Relaxed surfaces of SmCo2P2 (P4/nmm)

Miller indices refer to the conventional cell with roughly a = 3.9 Å, c = 9.2 Å. A slab's termination, or an adsorbate's site, needn't be the most stable one. Unless it was free, the lattice is the bulk crystal's, which may come from another functional.

A (100) slab (8 Co, 8 P and 4 Sm atoms), relaxed in RPBE:
20
Lattice="3.9929 0 0 0 9.1914 0 0 0 21.4493" pbc="T T F"
P 2.995 4.659 7.492
Co 0.998 3.598 7.698
P 0.998 1.038 7.8
Sm 0.998 6.868 7.787
Co 2.995 0.095 8.108
Sm 2.995 2.437 9.659
P 0.998 4.599 9.676
Co 2.995 5.608 9.694
P 2.995 7.898 9.812
Co 0.998 9.165 9.814
Co 2.995 0.026 11.635
P 0.998 1.293 11.638
Co 0.998 3.583 11.756
P 2.995 4.592 11.773
Sm 0.998 6.754 11.79
Co 0.998 9.096 13.341
P 2.995 8.153 13.649
Sm 2.995 2.323 13.662
Co 2.995 5.593 13.751
P 0.998 4.533 13.957

A (100) slab with H added as an adsorbate (16 Co, 1 H, 16 P and 8 Sm atoms), relaxed in RPBE with the first 20 atoms held:
41
Lattice="7.9858 0 0 0 9.1914 0 0 0 21.4493" pbc="T T F"
P 2.995 4.659 6.242
P 6.988 4.659 6.242
Co 0.998 3.598 6.448
Co 4.991 3.598 6.448
Sm 0.998 6.868 6.537
Sm 4.991 6.868 6.537
P 0.998 1.038 6.55
P 4.991 1.038 6.55
Co 2.995 0.095 6.858
Co 6.988 0.095 6.858
Sm 2.995 2.437 8.409
Sm 6.988 2.437 8.409
P 0.998 4.599 8.426
P 4.991 4.599 8.426
Co 2.995 5.608 8.444
Co 6.988 5.608 8.444
P 2.995 7.898 8.562
P 6.988 7.898 8.562
Co 0.998 9.165 8.564
Co 4.991 9.165 8.564
Co 2.984 0.021 10.383
Co 6.999 0.021 10.383
P 0.998 1.294 10.392
P 4.991 1.294 10.408
Co 0.998 3.597 10.507
Co 4.991 3.583 10.502
P 2.997 4.593 10.529
P 6.986 4.593 10.529
Sm 4.991 6.749 10.517
Sm 0.998 6.771 10.554
Co 4.991 9.061 12.077
Co 0.998 0.024 12.198
P 2.979 8.12 12.357
P 7.003 8.12 12.357
Sm 2.952 2.319 12.454
Sm 7.031 2.319 12.454
Co 3.013 5.607 12.507
Co 6.969 5.607 12.507
P 4.991 4.513 12.7
P 0.998 4.589 12.681
H 0.998 1.145 13.361

A (100) slab with N added as an adsorbate (16 Co, 1 N, 16 P and 8 Sm atoms), relaxed in RPBE with the first 20 atoms held:
41
Lattice="7.9858 0 0 0 9.1914 0 0 0 21.4493" pbc="T T F"
P 2.995 4.659 6.242
P 6.988 4.659 6.242
Co 0.998 3.598 6.448
Co 4.991 3.598 6.448
Sm 0.998 6.868 6.537
Sm 4.991 6.868 6.537
P 0.998 1.038 6.55
P 4.991 1.038 6.55
Co 2.995 0.095 6.858
Co 6.988 0.095 6.858
Sm 2.995 2.437 8.409
Sm 6.988 2.437 8.409
P 0.998 4.599 8.426
P 4.991 4.599 8.426
Co 2.995 5.608 8.444
Co 6.988 5.608 8.444
P 2.995 7.898 8.562
P 6.988 7.898 8.562
Co 0.998 9.165 8.564
Co 4.991 9.165 8.564
Co 3.002 0.03 10.384
Co 6.981 0.03 10.384
P 0.998 1.272 10.361
P 4.991 1.281 10.387
Co 4.991 3.59 10.489
Sm 0.998 6.782 10.508
Sm 4.991 6.77 10.481
Co 0.998 3.582 10.613
P 3.006 4.629 10.56
P 6.976 4.629 10.56
Co 4.991 9.041 12.094
Co 0.998 9.087 12.058
Sm 3.025 2.314 12.433
Sm 6.957 2.314 12.433
P 2.971 8.148 12.4
P 7.012 8.148 12.4
Co 3.067 5.76 12.521
Co 6.915 5.76 12.521
P 4.991 4.518 12.724
N 0.998 3.396 12.753
P 0.998 5.055 12.984

A (100) slab with N added as an adsorbate (16 Co, 1 N, 16 P and 8 Sm atoms), relaxed in RPBE with the first 20 atoms held:
41
Lattice="7.9858 0 0 0 9.1914 0 0 0 21.4493" pbc="T T F"
P 2.995 4.659 6.242
P 6.988 4.659 6.242
Co 0.998 3.598 6.448
Co 4.991 3.598 6.448
Sm 0.998 6.868 6.537
Sm 4.991 6.868 6.537
P 0.998 1.038 6.55
P 4.991 1.038 6.55
Co 2.995 0.095 6.858
Co 6.988 0.095 6.858
Sm 2.995 2.437 8.409
Sm 6.988 2.437 8.409
P 0.998 4.599 8.426
P 4.991 4.599 8.426
Co 2.995 5.608 8.444
Co 6.988 5.608 8.444
P 2.995 7.898 8.562
P 6.988 7.898 8.562
Co 0.998 9.165 8.564
Co 4.991 9.165 8.564
Co 2.995 -0.001 10.388
Co 6.988 0.126 10.352
P 1.027 1.317 10.358
P 4.962 1.317 10.358
P 6.988 4.485 10.444
Co 1.023 3.585 10.49
Co 4.966 3.585 10.49
P 2.995 4.622 10.538
Sm 0.925 6.775 10.632
Sm 5.064 6.775 10.632
Co 1.066 0.029 12.091
Co 4.924 0.029 12.091
N 6.988 7.036 12.28
Sm 2.995 2.319 12.447
Sm 6.988 2.34 12.433
P 2.995 8.065 12.399
Co 6.988 5.278 12.49
Co 2.995 5.627 12.513
P 6.988 8.656 12.554
P 1.063 4.439 12.75
P 4.926 4.439 12.75

A (100) slab (16 Co, 16 P and 8 Sm atoms), relaxed in RPBE with the first 20 atoms held:
40
Lattice="7.9858 0 0 0 9.1914 0 0 0 21.4493" pbc="T T F"
P 2.995 4.659 6.242
P 6.988 4.659 6.242
Co 0.998 3.598 6.448
Co 4.991 3.598 6.448
Sm 0.998 6.868 6.537
Sm 4.991 6.868 6.537
P 0.998 1.038 6.55
P 4.991 1.038 6.55
Co 2.995 0.095 6.858
Co 6.988 0.095 6.858
Sm 2.995 2.437 8.409
Sm 6.988 2.437 8.409
P 0.998 4.599 8.426
P 4.991 4.599 8.426
Co 2.995 5.608 8.444
Co 6.988 5.608 8.444
P 2.995 7.898 8.562
P 6.988 7.898 8.562
Co 0.998 9.165 8.564
Co 4.991 9.165 8.564
Co 2.995 0.03 10.384
Co 6.987 0.03 10.384
P 0.998 1.296 10.386
P 4.991 1.294 10.388
Co 0.998 3.587 10.506
Co 4.991 3.586 10.508
P 2.995 4.596 10.525
P 6.987 4.596 10.525
Sm 0.998 6.756 10.541
Sm 4.991 6.756 10.541
Co 0.998 9.098 12.088
Co 4.991 9.096 12.091
Sm 2.995 2.322 12.413
Sm 6.987 2.322 12.413
P 2.994 8.156 12.4
P 6.988 8.156 12.4
Co 2.997 5.595 12.504
Co 6.985 5.595 12.504
P 0.998 4.54 12.704
P 4.991 4.532 12.713
